Relaxed surfaces of NaSbIn2Fe4O12 (Pmna)

Miller indices refer to the conventional cell with roughly a = 6.7 Å, b = 5.7 Å, c = 12.3 Å. A slab's termination, or an adsorbate's site, needn't be the most stable one. Unless it was free, the lattice is the bulk crystal's, which may come from another functional.

A (010) slab (16 Fe, 8 In, 4 Na, 48 O and 4 Sb atoms), relaxed in r2SCAN+U with the first 28 atoms held:
80
Lattice="6.754 0 0 0 12.29 0 0 0 25.2969" pbc="T T F"
Na 0.003 0 11.313
Sb 3.379 0 11.313
O 0.017 2.889 11.263
O 3.394 3.256 11.263
Sb 0.002 6.145 11.313
Na 3.38 6.145 11.313
O 3.394 9.034 11.362
O 0.017 9.401 11.362
O 1.428 7.197 12.229
O 5.335 7.2 12.232
Fe 1.684 9.217 12.24
Fe 5.061 9.218 12.24
O 1.958 11.235 12.232
O 4.805 11.238 12.229
O 3.372 1.063 13.057
O 6.749 5.082 13.057
Fe 0.005 2.965 13.194
Fe 3.382 3.18 13.194
O 6.749 1.072 13.362
O 3.372 5.073 13.362
In 1.665 0 14.136
In 5.082 0 14.136
O 1.672 3.074 14.112
O 5.049 3.071 14.112
In 1.705 6.145 14.136
In 5.042 6.145 14.136
O 1.672 9.216 14.16
O 5.049 9.219 14.16
O 3.365 1.093 7.518
O 6.744 1.268 7.463
O 3.367 4.877 7.463
O 6.742 5.052 7.518
Fe 3.377 3.026 7.72
Fe 0 3.12 7.72
In 1.673 0.185 8.495
In 5.071 0.198 8.497
In 1.694 5.947 8.497
In 5.05 5.96 8.495
O 1.668 3.08 8.576
O 5.044 3.065 8.576
O 1.691 9.227 8.634
O 5.068 9.208 8.634
O 3.371 7.041 9.084
O 6.748 11.394 9.084
Fe 3.376 9.059 9.341
Fe 6.753 9.376 9.341
O 0.004 7.092 9.514
O 3.381 11.343 9.514
O 1.936 1.086 10.452
O 4.829 1.086 10.461
Fe 1.689 3.072 10.499
Fe 5.066 3.073 10.499
O 1.452 5.059 10.461
O 5.313 5.059 10.452
O 3.372 7.175 14.936
O 6.749 11.26 14.936
Fe 3.378 9.044 14.983
Fe 0.001 9.391 14.983
O 6.746 7.302 15.115
O 3.369 11.133 15.115
O 1.99 0.92 16.136
O 4.762 0.921 16.133
Fe 1.689 3.072 16.124
Fe 5.066 3.073 16.124
O 1.385 5.224 16.133
O 5.367 5.225 16.136
O 6.752 2.773 16.798
O 3.375 3.371 16.798
Sb 0.002 6.414 16.872
O 3.397 9.017 16.903
O 0.02 9.418 16.903
Sb 3.378 12.02 16.872
Na 0 0.187 17.16
Na 3.377 5.959 17.16
Fe 1.685 9.217 17.699
Fe 5.062 9.218 17.699
O 1.409 7.33 17.912
O 5.365 7.334 17.924
O 1.989 11.101 17.924
O 4.786 11.105 17.912

A (103) slab (24 Fe, 12 In, 6 Na, 72 O and 6 Sb atoms), relaxed in r2SCAN+U with the first 50 atoms held:
120
Lattice="5.6466 0 0 0 23.6978 0 0 0 25.2157" pbc="T T F"
O 0.916 9.637 10.687
O 4.731 21.486 10.687
Na 0 0.002 10.8
Fe 0.927 5.92 10.797
O 2.848 5.91 10.792
Na 0 11.851 10.8
O 2.799 17.759 10.792
Fe 4.719 17.769 10.797
O 0.919 2.221 10.913
O 4.728 14.07 10.913
O 3.903 3.434 11.639
O 1.744 15.283 11.639
In 2.823 1.424 11.662
O 3.597 11.289 11.713
In 2.823 13.273 11.662
O 2.05 23.138 11.713
O 0.05 7.287 11.84
Fe 3.766 7.317 11.769
O 5.597 19.136 11.84
Fe 1.881 19.166 11.769
O 0.916 4.654 12.392
O 4.731 16.503 12.392
Fe 0.927 8.809 12.547
O 2.848 8.799 12.541
O 2.799 20.648 12.541
Fe 4.719 20.657 12.547
Sb 0 2.889 12.551
Sb 0 14.738 12.551
O 4.728 1.127 12.716
O 0.919 12.976 12.716
Fe 3.766 10.315 13.337
O 0.05 10.365 13.277
Fe 1.881 22.164 13.337
O 5.597 22.214 13.277
In 2.823 4.345 13.435
O 3.597 6.327 13.382
In 2.823 16.194 13.435
O 2.05 18.176 13.382
O 1.744 2.332 13.456
O 3.903 14.181 13.456
O 4.731 3.563 14.19
O 0.916 15.412 14.19
Na 0 5.777 14.303
Fe 0.927 11.695 14.3
O 2.848 11.685 14.294
Na 0 17.626 14.303
O 2.799 23.534 14.294
Fe 4.719 23.544 14.3
O 0.919 7.996 14.415
O 4.728 19.845 14.415
O 4.646 8.494 7.416
O 1 20.343 7.416
O 3.442 5.773 7.982
O 2.204 17.622 7.982
O 5.494 2.2 8.061
O 0.153 14.049 8.061
In 2.808 7.657 8.238
O 1.758 9.509 8.185
In 2.838 19.506 8.238
O 3.888 21.357 8.185
Fe 3.828 1.75 8.435
Fe 1.819 13.599 8.435
O 2.757 3.193 8.857
O 4.71 10.692 8.912
O 2.89 15.042 8.857
O 0.936 22.541 8.912
Sb 0.021 8.981 9.042
Sb 5.625 20.83 9.042
Fe 0.898 3.115 9.204
O 0.9 7.208 9.225
Fe 4.749 14.964 9.204
O 4.747 19.057 9.225
Fe 3.721 4.824 9.474
Fe 1.925 16.673 9.474
O 5.645 4.661 9.722
O 0.002 16.51 9.722
O 3.577 0.582 9.799
O 2.07 12.431 9.799
In 2.848 10.37 9.911
In 2.799 22.219 9.911
O 3.926 8.379 10.03
O 1.721 20.228 10.03
In 2.829 7.2 15.144
O 3.976 9.132 15.051
In 2.818 19.048 15.144
O 1.671 20.981 15.051
O 2.055 5.186 15.269
O 3.592 17.035 15.269
Fe 1.967 1.077 15.52
O 5.645 1.148 15.522
Fe 3.679 12.926 15.52
O 0.002 12.996 15.522
Fe 4.767 2.75 15.899
O 0.971 10.445 15.89
Fe 0.879 14.599 15.899
O 4.676 22.294 15.89
Sb 0.068 8.638 16.092
Sb 5.579 20.487 16.092
O 2.911 2.59 16.171
O 4.777 6.841 16.233
O 2.736 14.438 16.171
O 0.869 18.69 16.233
Fe 1.974 4.166 16.844
In 2.929 9.95 16.784
Fe 3.672 16.014 16.844
In 2.718 21.799 16.784
O 1.82 8.114 16.906
O 3.826 19.963 16.906
O 2.229 0.066 17.053
O 0.073 3.86 17.091
O 3.417 11.915 17.053
O 5.573 15.709 17.091
Fe 4.609 5.401 17.482
Fe 1.037 17.25 17.482
O 4.788 9.345 17.637
Na 5.567 11.548 17.642
O 0.858 21.194 17.637
Na 0.079 23.397 17.642
O 2.987 4.897 18.12
O 2.659 16.746 18.12

A (100) slab (16 Fe, 8 In, 4 Na, 48 O and 4 Sb atoms), relaxed in r2SCAN+U with the first 40 atoms held:
80
Lattice="5.6466 0 0 0 12.29 0 0 0 26.9138" pbc="T T F"
Na 0 0 10.794
O 3.597 1.072 10.787
O 0.05 2.889 10.808
Fe 3.766 2.965 10.797
O 3.903 5.082 10.787
Sb 0 6.145 10.793
O 1.744 7.208 10.787
Fe 1.881 9.325 10.797
O 5.597 9.401 10.808
O 2.05 11.218 10.787
O 0.916 5.093 12.22
O 4.731 7.197 12.22
In 2.823 0 12.457
Fe 0.927 3.073 12.476
O 2.848 3.074 12.464
In 2.823 6.145 12.497
O 2.799 9.216 12.464
Fe 4.719 9.217 12.476
O 0.919 1.055 12.75
O 4.728 11.235 12.75
Sb 0 0 14.17
O 3.903 1.063 14.164
Fe 3.766 3.18 14.174
O 0.05 3.256 14.185
O 3.597 5.073 14.164
Na 0 6.145 14.171
O 2.05 7.217 14.164
O 5.597 9.034 14.185
Fe 1.881 9.11 14.174
O 1.744 11.227 14.164
O 0.916 1.052 15.597
O 4.731 11.238 15.597
O 2.848 3.071 15.841
In 2.823 6.145 15.834
O 2.799 9.219 15.841
In 2.823 0 15.874
Fe 0.927 3.072 15.853
Fe 4.719 9.218 15.853
O 0.919 5.09 16.127
O 4.728 7.2 16.127
Sb 0.001 0 7.347
Na 0.001 6.14 7.308
O 3.556 4.87 7.417
O 2.09 7.419 7.421
O 0.002 3.331 7.466
O 5.645 8.96 7.466
O 3.899 1.335 7.614
O 1.749 10.955 7.613
Fe 3.919 3.171 7.696
Fe 1.727 9.119 7.697
O 0.967 1.049 8.734
O 4.681 11.241 8.735
In 2.824 6.143 9.011
In 2.824 -0.001 9.079
Fe 0.899 3.081 9.082
Fe 4.748 9.208 9.082
O 2.796 3.136 9.152
O 2.851 9.156 9.153
O 0.924 5.124 9.343
O 4.723 7.166 9.342
O 1.645 7.256 17.334
O 3.668 1.063 17.524
O 3.909 5.16 17.549
Fe 1.787 9.325 17.548
O 0.144 2.959 17.607
Fe 3.856 2.978 17.563
Sb 0.003 6.137 17.556
O 5.5 9.446 17.599
O 2.039 11.194 17.583
Na 0.005 12.263 17.744
O 1.094 5.227 19.037
In 2.796 6.489 18.999
Fe 1.273 3.019 19.135
O 4.78 7.21 19.081
Fe 4.42 9.294 19.142
In 2.822 0.071 19.184
O 3.062 3.236 19.185
O 2.621 8.73 19.17
O 1.212 1.227 19.639
O 4.285 11.029 19.703
